Relaxed surfaces of La15Pt44B16 (P4)

Miller indices refer to the conventional cell with roughly a = 9.0 Å, c = 15.4 Å. A slab's termination, or an adsorbate's site, needn't be the most stable one. Unless it was free, the lattice is the bulk crystal's, which may come from another functional.

A (001) slab (16 B, 15 La and 44 Pt atoms), relaxed in r2SCAN with the first 26 atoms held:
75
Lattice="9.0099 0 0 0 9.0099 0 0 0 29.0694" pbc="T T F"
B 0 0 12.038
Pt 4.505 0 13.012
Pt 7.178 0.891 12.952
Pt 0.891 1.831 12.952
Pt 3.575 2.722 13
Pt 6.288 3.575 13
Pt 0 4.505 13.012
Pt 2.722 5.435 13
Pt 5.435 6.288 13
Pt 8.119 7.178 12.952
Pt 1.831 8.119 12.952
B 0 0 13.973
B 5.344 1.817 13.979
B 1.817 3.666 13.979
B 7.193 5.344 13.979
B 3.666 7.193 13.979
La 2.708 0.906 15.493
La 8.104 2.708 15.493
La 4.505 4.505 15.512
La 0.906 6.302 15.493
La 6.302 8.104 15.493
Pt 0 0 16.067
Pt 5.407 1.799 16.097
Pt 1.799 3.603 16.097
Pt 7.211 5.407 16.097
Pt 3.603 7.211 16.097
Pt 7.156 0.908 7.84
Pt 0.908 1.854 7.84
Pt 8.102 7.156 7.84
Pt 1.854 8.102 7.84
B 0 0 7.883
Pt 4.505 0 7.918
Pt 3.547 2.74 7.914
Pt 6.27 3.547 7.914
Pt 0 4.505 7.918
Pt 2.74 5.463 7.914
Pt 5.463 6.27 7.914
B 5.29 1.816 8.846
B 1.816 3.72 8.846
B 7.194 5.29 8.846
B 3.72 7.194 8.846
La 2.602 0.894 10.194
La 8.116 2.602 10.194
La 4.505 4.505 10.244
La 0.894 6.408 10.194
La 6.408 8.116 10.194
Pt 5.35 1.766 10.957
Pt 1.766 3.66 10.957
Pt 7.244 5.35 10.957
Pt 3.66 7.244 10.957
Pt 4.505 0 18.207
Pt 7.21 0.899 18.194
Pt 0.899 1.8 18.194
Pt 3.604 2.701 18.202
Pt 6.309 3.604 18.202
Pt 0 4.505 18.207
Pt 2.701 5.406 18.202
Pt 5.406 6.309 18.202
Pt 8.11 7.21 18.194
Pt 1.8 8.11 18.194
B 0 0 19.068
B 5.409 1.802 19.075
B 1.802 3.601 19.075
B 7.208 5.409 19.075
B 3.601 7.208 19.075
La 2.703 0.9 20.656
La 8.109 2.703 20.656
La 4.505 4.505 20.654
La 0.9 6.307 20.656
La 6.307 8.109 20.656
Pt 0 0 21.179
Pt 5.405 1.803 21.189
Pt 1.803 3.604 21.189
Pt 7.207 5.405 21.189
Pt 3.604 7.207 21.189

A (001) slab (16 B, 15 La and 44 Pt atoms), relaxed in r2SCAN with the first 25 atoms held:
75
Lattice="9.0099 0 0 0 9.0099 0 0 0 30.0128" pbc="T T F"
Pt 4.505 0 13.944
Pt 7.21 0.901 13.934
Pt 0.901 1.8 13.934
Pt 3.605 2.704 13.942
Pt 6.306 3.605 13.942
Pt 0 4.505 13.944
Pt 2.704 5.405 13.942
Pt 5.405 6.306 13.942
Pt 8.109 7.21 13.934
Pt 1.8 8.109 13.934
B 0 0 14.893
B 5.408 1.807 14.9
B 1.807 3.602 14.9
B 7.203 5.408 14.9
B 3.602 7.203 14.9
La 2.709 0.902 16.426
La 8.108 2.709 16.426
La 0.902 6.301 16.426
La 6.301 8.108 16.426
La 4.505 4.505 16.459
Pt 0 0 17.023
Pt 5.408 1.801 17.031
Pt 1.801 3.602 17.031
Pt 7.209 5.408 17.031
Pt 3.602 7.209 17.031
B 0 0 8.096
Pt 7.194 0.897 8.734
Pt 0.897 1.816 8.734
Pt 8.113 7.194 8.734
Pt 1.816 8.113 8.734
Pt 4.505 0 8.831
Pt 3.551 2.741 8.825
Pt 6.269 3.551 8.825
Pt 0 4.505 8.831
Pt 2.741 5.459 8.825
Pt 5.459 6.269 8.825
B 5.319 1.826 9.746
B 1.826 3.691 9.746
B 7.184 5.319 9.746
B 3.691 7.184 9.746
B 0 0 9.888
La 2.709 0.911 11.146
La 8.099 2.709 11.146
La 0.911 6.3 11.146
La 6.3 8.099 11.146
La 4.505 4.505 11.186
Pt 0 0 11.935
Pt 5.403 1.793 11.886
Pt 1.793 3.606 11.886
Pt 7.217 5.403 11.886
Pt 3.606 7.217 11.886
Pt 4.505 0 19.14
Pt 7.217 0.897 19.136
Pt 0.897 1.793 19.136
Pt 0 4.505 19.14
Pt 8.113 7.217 19.136
Pt 1.793 8.113 19.136
Pt 3.605 2.704 19.15
Pt 6.306 3.605 19.15
Pt 2.704 5.405 19.15
Pt 5.405 6.306 19.15
B 5.405 1.798 20.013
B 1.798 3.605 20.013
B 7.212 5.405 20.013
B 3.605 7.212 20.013
B 0 0 20.098
La 2.634 0.892 21.527
La 8.118 2.634 21.527
La 0.892 6.376 21.527
La 6.376 8.118 21.527
La 4.505 4.505 21.63
Pt 5.405 1.763 22.118
Pt 1.763 3.605 22.118
Pt 7.247 5.405 22.118
Pt 3.605 7.247 22.118
